Relaxed structures from a DFT study of one Ag atom on free-standing monolayer 1T-ZrS2 with one S vacancy in the upper face

They can include metastable forms and reference structures, such as a clean host or a free molecule. Learned potentials proposed many of the starting structures, and made any amorphous part.

A slab (AgS31Zr16, net moment 1 μB), relaxed in r2SCAN+rVV10:
48
Lattice="14.7135 0 0 -7.3568 12.7423 0 0 0 17" pbc="T T F"
S 3.841 2.221 6.343
S 10.872 2.221 6.338
S 7.358 8.322 6.385
S -0.002 2.062 6.492
S 7.359 2.144 6.513
S -1.86 5.324 6.506
S 1.86 5.325 6.517
S 5.546 5.31 6.532
S 9.173 5.313 6.548
S -3.695 8.481 6.511
S 0.005 8.5 6.502
S 3.685 8.484 6.509
S -5.581 11.7 6.514
S -1.809 11.699 6.496
S 1.812 11.692 6.488
S 5.574 11.701 6.514
Zr 2.11 1.227 7.634
Zr 12.599 1.221 7.627
Zr 7.346 10.326 7.651
Zr 0 4.255 7.921
Zr -1.827 7.435 7.945
Zr -3.617 10.633 7.898
Zr -0.002 10.602 7.947
Zr 3.618 10.632 7.905
Zr 5.59 1.063 8
Zr 9.122 1.059 7.997
Zr 7.354 4.206 8.008
Zr 3.716 4.323 7.994
Zr 11.006 4.318 7.995
Zr 1.829 7.431 7.956
Zr 5.452 7.366 7.99
Zr 9.252 7.371 8
S 3.59 0.045 9.293
S 11.116 0.048 9.295
S 1.829 3.084 9.304
S 12.876 3.083 9.294
S -5.554 9.669 9.348
S 5.505 3.173 9.433
S 9.201 3.173 9.438
S -0.006 6.335 9.402
S -1.866 9.571 9.402
S 1.855 9.572 9.395
S 5.546 9.666 9.363
S 7.352 6.291 9.501
S 3.66 6.373 9.492
S 11.032 6.368 9.491
S -0.005 12.729 9.473
Ag 7.359 8.471 10.662

A slab (AgS31Zr16, net moment 1 μB), relaxed in r2SCAN+rVV10:
48
Lattice="14.7135 0 0 -7.3568 12.7423 0 0 0 17" pbc="T T F"
S -0.002 2.146 6.92
S -5.502 11.671 6.92
S 5.497 11.671 6.921
S 3.799 2.195 6.968
S 10.911 2.195 6.969
S 7.355 8.355 6.968
S -0.002 8.496 7.025
S 7.355 2.148 7.134
S -1.875 5.309 7.053
S 1.871 5.309 7.052
S 5.535 5.299 7.133
S 9.174 5.299 7.134
S -3.698 8.468 7.053
S 3.694 8.468 7.053
S -1.826 11.711 7.053
S 1.821 11.711 7.053
Zr 1.949 1.128 8.187
Zr 12.76 1.128 8.189
Zr 7.355 10.49 8.188
Zr -0.002 4.258 8.435
Zr -3.672 10.615 8.435
Zr 3.668 10.615 8.435
Zr -1.834 7.439 8.482
Zr 1.83 7.438 8.482
Zr -0.002 10.611 8.482
Zr 5.54 1.055 8.552
Zr 9.169 1.055 8.552
Zr 7.355 4.248 8.638
Zr 3.682 4.274 8.551
Zr 11.028 4.274 8.552
Zr 5.496 7.417 8.552
Zr 9.213 7.417 8.552
S 3.558 0.02 9.849
S 11.151 0.02 9.85
S 1.794 3.075 9.849
S 12.916 3.075 9.85
S 5.591 9.651 9.849
S 9.118 9.651 9.849
S -0.002 6.341 9.911
S -1.869 9.574 9.911
S 1.864 9.574 9.911
S 5.488 3.171 10.009
S 9.221 3.171 10.01
S -3.656 6.387 9.997
S 3.652 6.386 9.997
S 7.355 6.404 10.009
S -0.002 12.715 9.997
Ag 0 0.001 10.08

A slab (AgS31Zr16, net moment 1 μB), relaxed in r2SCAN+rVV10:
48
Lattice="14.7135 0 0 -7.3568 12.7423 0 0 0 17" pbc="T T F"
Ag 7.354 10.631 6.279
S 3.837 2.206 7.579
S 10.871 2.207 7.572
S 0 2.045 7.709
S -1.863 5.32 7.696
S 1.861 5.321 7.7
S 7.355 8.379 7.661
S 0 8.495 7.713
S 7.355 2.14 7.785
S 5.55 5.314 7.764
S 9.159 5.313 7.765
S -3.708 8.496 7.766
S 3.705 8.495 7.769
S -5.601 11.674 7.831
S -1.847 11.684 7.765
S 1.844 11.682 7.764
S 5.593 11.672 7.827
Zr 2.101 1.263 8.893
Zr 12.608 1.259 8.882
Zr 0 4.266 9.117
Zr 5.585 1.069 9.248
Zr 9.124 1.068 9.249
Zr 3.717 4.333 9.209
Zr 10.995 4.332 9.206
Zr -1.827 7.421 9.152
Zr 1.826 7.42 9.157
Zr 7.351 10.257 9.191
Zr -3.632 10.588 9.232
Zr -0.001 10.612 9.161
Zr 3.631 10.587 9.236
Zr 7.354 4.255 9.276
Zr 5.45 7.35 9.277
Zr 9.259 7.351 9.271
S 3.573 0.059 10.543
S 11.14 0.062 10.54
S 1.822 3.113 10.535
S 12.886 3.111 10.525
S -0.003 6.339 10.595
S -1.83 9.549 10.647
S 1.824 9.549 10.647
S 5.495 3.192 10.678
S 9.216 3.193 10.678
S -3.632 6.378 10.717
S 3.624 6.379 10.721
S 7.357 6.381 10.692
S -5.518 9.575 10.682
S 5.514 9.58 10.692
S -0.002 12.736 10.709

A slab (AgS31Zr16, net moment 1 μB), relaxed in r2SCAN+rVV10:
48
Lattice="14.7135 0 0 -7.3568 12.7423 0 0 0 17" pbc="T T F"
Ag -1.804 3.223 6.387
S 3.845 2.21 7.449
S 10.834 2.185 7.412
S 7.358 8.311 7.481
S 0.018 2.016 7.591
S 1.845 5.317 7.605
S 5.543 5.294 7.645
S 9.179 5.299 7.646
S -1.857 5.404 7.575
S -3.681 8.482 7.648
S -0.004 8.493 7.624
S 3.682 8.476 7.632
S -5.576 11.71 7.633
S -1.832 11.69 7.624
S 1.825 11.689 7.625
S 5.573 11.711 7.631
S 7.358 2.146 7.659
Zr 2.148 1.209 8.767
Zr 12.57 1.197 8.768
Zr 7.358 10.296 8.789
Zr 9.086 1.033 9.129
Zr 5.596 1.059 9.11
Zr 0.023 4.285 9.053
Zr 3.717 4.317 9.104
Zr 10.979 4.331 9.131
Zr 1.839 7.446 9.059
Zr 5.474 7.363 9.122
Zr 9.234 7.367 9.128
Zr -1.837 7.497 9.102
Zr -3.679 10.62 9.053
Zr -0.001 10.613 9.053
Zr 3.666 10.601 9.058
Zr 7.353 4.247 9.159
S 11.107 0.047 10.426
S 3.602 0.051 10.429
S 1.815 3.08 10.413
S 12.882 3.092 10.384
S 5.592 9.608 10.439
S 9.114 9.612 10.445
S -0.002 6.344 10.506
S -1.865 9.589 10.543
S 1.855 9.572 10.522
S 5.502 3.187 10.563
S 9.21 3.183 10.563
S -3.666 6.382 10.606
S 3.658 6.375 10.592
S 7.353 6.382 10.563
S -0.01 12.74 10.613

A slab (AgS31Zr16, net moment 1 μB), relaxed in r2SCAN+rVV10:
48
Lattice="14.7135 0 0 -7.3568 12.7423 0 0 0 17" pbc="T T F"
Ag 14.71 0.002 6.29
S 3.845 2.216 7.571
S 10.87 2.219 7.568
S 7.359 8.304 7.574
S -0.002 2.112 7.694
S -1.854 5.315 7.724
S 1.856 5.318 7.731
S -3.685 8.476 7.739
S 0.005 8.491 7.717
S 3.68 8.475 7.734
S -5.535 11.689 7.699
S -1.827 11.694 7.738
S 1.826 11.69 7.725
S 5.527 11.687 7.695
S 7.359 2.153 7.777
S 5.549 5.29 7.758
S 9.171 5.293 7.776
Zr 2.128 1.245 8.882
Zr 12.58 1.234 8.871
Zr 7.344 10.275 8.885
Zr -1.839 7.432 9.148
Zr 0.002 10.618 9.148
Zr 5.597 1.066 9.234
Zr 9.113 1.059 9.236
Zr 0.002 4.321 9.181
Zr 3.722 4.326 9.228
Zr 10.997 4.321 9.237
Zr 1.841 7.432 9.157
Zr 5.471 7.354 9.23
Zr 9.232 7.361 9.235
Zr -3.615 10.582 9.18
Zr 3.617 10.58 9.181
Zr 7.355 4.248 9.288
S 3.575 0.036 10.518
S 11.133 0.037 10.519
S 1.811 3.085 10.535
S 12.892 3.083 10.52
S 5.59 9.63 10.536
S 9.115 9.628 10.521
S -0.006 6.367 10.627
S -1.852 9.565 10.638
S 1.84 9.564 10.628
S 5.496 3.179 10.683
S 9.21 3.178 10.692
S -3.667 6.387 10.71
S 3.646 6.39 10.709
S 7.352 6.393 10.683
S -0.007 12.726 10.709

A slab (S31Zr16), relaxed in r2SCAN+rVV10:
47
Lattice="14.7135 0 0 -7.3568 12.7423 0 0 0 17" pbc="T T F"
S 3.843 2.22 6.928
S 10.867 2.221 6.93
S 7.355 8.304 6.929
S -0.003 2.064 7.094
S 7.354 2.153 7.136
S -1.856 5.315 7.106
S 1.85 5.316 7.105
S 5.541 5.296 7.135
S 9.169 5.297 7.138
S -3.684 8.481 7.106
S -0.003 8.496 7.08
S 3.678 8.482 7.105
S -5.573 11.712 7.094
S -1.831 11.691 7.106
S 1.826 11.691 7.105
S 5.567 11.712 7.095
Zr 2.112 1.222 8.216
Zr 12.597 1.222 8.219
Zr 7.355 10.302 8.218
Zr 0 4.25 8.524
Zr -1.837 7.436 8.526
Zr 1.833 7.437 8.526
Zr -3.678 10.618 8.523
Zr -0.001 10.615 8.526
Zr 3.677 10.62 8.525
Zr 5.589 1.057 8.589
Zr 9.117 1.058 8.589
Zr 7.356 4.248 8.641
Zr 3.711 4.318 8.587
Zr 11.001 4.316 8.59
Zr 5.473 7.372 8.587
Zr 9.235 7.37 8.591
S 3.587 0.05 9.888
S 11.122 0.049 9.89
S 1.834 3.085 9.889
S 12.875 3.086 9.89
S 5.602 9.61 9.89
S 9.107 9.612 9.889
S 5.503 3.181 10.034
S 9.206 3.179 10.035
S -0.002 6.349 9.975
S 7.354 6.386 10.034
S -1.862 9.57 9.975
S 1.858 9.57 9.974
S -3.666 6.381 10.072
S 3.662 6.381 10.071
S -0.002 12.727 10.072
